Relaxed surfaces of FeCoP (Pnma)

Miller indices refer to the conventional cell with roughly a = 5.7 Å, b = 3.5 Å, c = 6.5 Å. A slab's termination, or an adsorbate's site, needn't be the most stable one. Unless it was free, the lattice is the bulk crystal's, which may come from another functional.

A (210) slab (20 Co, 20 Fe and 20 P atoms, net moment 58.3 μB), relaxed in r2SCAN:
60
Lattice="6.4541 0 0 0 9.0245 0 0 0 24.2179" pbc="T T F"
P 2.347 2.294 6.89
P 0.88 6.807 6.89
Fe 1.076 4.438 7.351
Fe 2.151 8.95 7.351
Co 0.384 1.726 7.606
Co 2.843 6.239 7.606
Co 3.568 3.869 7.723
Co 6.114 8.381 7.723
Fe 4.261 1.317 8.082
Fe 5.42 5.83 8.082
P 5.606 3.423 8.155
P 4.075 7.935 8.155
P 0.762 0.32 9.306
P 2.465 4.832 9.306
Fe 2.151 2.375 9.398
Fe 1.076 6.887 9.398
Co 0.407 4.37 9.825
Co 2.82 8.882 9.825
Co 6.019 2.027 9.931
Co 3.662 6.54 9.931
Fe 4.278 3.966 10.281
Fe 5.403 8.479 10.281
P 4.047 1.53 10.538
P 5.634 6.042 10.538
P 0.765 2.978 11.5
P 2.462 7.49 11.5
Fe 1.047 0.543 11.697
Fe 2.18 5.055 11.697
Co 2.79 2.513 12.01
Co 0.437 7.026 12.01
Co 3.664 0.16 12.208
Co 6.018 4.672 12.208
Fe 5.407 2.131 12.521
Fe 4.275 6.643 12.521
P 3.992 4.208 12.718
P 5.689 8.72 12.718
P 2.407 1.143 13.68
P 0.82 5.656 13.68
Fe 1.051 3.219 13.937
Fe 2.176 7.732 13.937
Co 0.435 0.646 14.287
Co 2.792 5.158 14.287
Co 3.634 2.816 14.393
Co 6.047 7.328 14.393
Fe 4.304 0.299 14.819
Fe 5.378 4.811 14.819
P 5.692 2.354 14.912
P 3.99 6.866 14.912
Fe 2.193 1.356 16.136
P 2.379 3.763 16.063
Fe 1.034 5.868 16.136
P 0.848 8.275 16.063
Co 0.341 3.317 16.495
Co 2.887 7.829 16.495
Co 6.071 0.947 16.612
Co 3.611 5.459 16.612
Fe 4.303 2.748 16.867
Fe 5.378 7.26 16.867
P 4.107 0.379 17.328
P 5.574 4.891 17.328

A (112) slab (20 Co, 20 Fe and 20 P atoms, net moment 58.4 μB), relaxed in r2SCAN:
60
Lattice="6.727 0 0 -3.1406 8.7775 0 0 0 24.016" pbc="T T F"
P -0.665 4.301 7.007
P 2.02 2.182 7.105
Co 0.64 6.043 7.053
Co 1.385 0.173 7.564
Fe 3.855 3.769 7.56
Co 3.838 1.17 7.687
Fe 2.417 8.001 7.746
Fe -0.446 1.981 7.756
P 2.661 5.711 7.927
P 0.09 7.894 7.883
Fe -1.745 6.236 7.958
Co 1.314 3.932 8.091
P 0.169 0.17 9.319
P 4.438 2.38 9.324
Co -0.905 4.134 9.258
Fe 2.064 1.823 9.556
Fe 0.828 6.129 9.594
Co 3.34 6.842 9.81
Co -1.085 7.936 9.813
Fe 1.364 8.693 9.908
Fe 3.285 4.266 9.964
P 0.957 3.625 10.264
Co -0.441 1.922 10.388
P -1.509 5.844 10.401
Co 4.012 2.098 11.428
P 2.618 0.41 11.491
P 1.996 6.965 11.518
Fe -2.845 8.567 11.783
Fe -0.969 4.033 11.933
Co 1.543 4.876 11.908
Co 3.837 5.918 12.108
Fe -0.378 6.76 12.083
Fe 1.497 2.227 12.233
P 5.903 1.606 12.524
P 3.384 3.829 12.498
Co 1.367 8.696 12.588
Co 2.234 0.093 13.628
P 0.162 4.949 13.615
P -2.304 7.168 13.752
Fe 4.015 2.101 14.108
Fe 2.095 6.527 14.051
Co -0.262 2.857 14.203
Co 2.04 3.951 14.206
Fe 4.552 4.665 14.422
Fe 6.456 0.193 14.459
P 1.624 1.846 14.697
P 0.942 8.414 14.692
Co -0.443 6.66 14.758
Co 4.066 6.861 15.925
P 5.29 2.899 16.133
Fe 0.397 4.557 16.058
P 2.719 5.083 16.089
Fe 2.239 0.035 16.26
Co 4.683 0.845 16.329
Fe 2.963 2.792 16.27
Co 0.409 1.843 16.452
Fe 1.524 7.025 16.456
P 3.359 8.612 16.911
Co 4.739 4.75 16.963
P -0.682 6.493 17.009

A (101) slab (12 Co, 12 Fe and 12 P atoms, net moment 32.1 μB), relaxed in r2SCAN:
36
Lattice="3.4732 0 0 0 8.6513 0 0 0 25.9527" pbc="T T F"
P 0.868 6.484 7.031
Fe 2.605 8.306 7.374
Fe 0.868 4.191 7.551
Co 2.605 2.336 7.786
P 0.868 1.047 8.004
Co 2.605 5.931 8.337
Co 0.868 7.621 8.997
P 2.605 3.965 9.252
Co 0.868 2.642 9.567
Fe 2.605 0.69 9.969
P 2.605 7.085 10.235
Fe 0.868 5.278 10.261
P 0.868 1.588 11.423
Fe 2.605 3.423 11.399
Fe 0.868 8.012 11.664
Co 2.605 6.028 12.092
P 0.868 4.743 12.477
Co 2.605 1.071 12.663
Co 0.868 2.765 13.29
P 2.605 7.745 13.476
Co 0.868 6.46 13.861
Fe 2.605 4.476 14.288
P 2.605 2.249 14.529
Fe 0.868 0.414 14.554
P 0.868 5.403 15.718
Fe 2.605 7.21 15.692
Fe 0.868 3.146 15.984
Co 2.605 1.195 16.386
P 0.868 8.523 16.7
Co 2.605 4.867 16.956
Co 0.868 6.557 17.616
P 2.605 2.789 17.949
Co 0.868 1.501 18.166
Fe 2.605 8.296 18.401
Fe 0.868 4.182 18.579
P 2.605 6.004 18.922

A (001) slab (8 Co, 8 Fe and 8 P atoms, net moment 21.7 μB), relaxed in r2SCAN:
24
Lattice="3.4732 0 0 0 5.7611 0 0 0 25.8968" pbc="T T F"
Fe 0.868 2.984 7.128
P 2.605 1.348 7.178
Co 2.605 4.901 7.723
Co 0.868 0.835 8.509
P 0.868 4.474 8.912
Fe 2.605 2.69 9.158
Fe 2.605 5.586 10.284
P 0.868 1.496 10.547
Co 0.868 3.687 10.902
Co 2.605 2.088 11.758
P 2.605 4.268 12.119
Fe 0.868 0.208 12.379
Fe 0.868 3.089 13.518
P 2.605 1.388 13.777
Co 2.605 4.969 14.139
Co 0.868 0.807 14.995
P 0.868 4.376 15.35
Fe 2.605 2.705 15.613
Fe 2.605 5.571 16.739
P 0.868 1.594 16.984
Co 0.868 3.716 17.388
Co 2.605 2.02 18.174
P 2.605 4.228 18.719
Fe 0.868 0.104 18.769
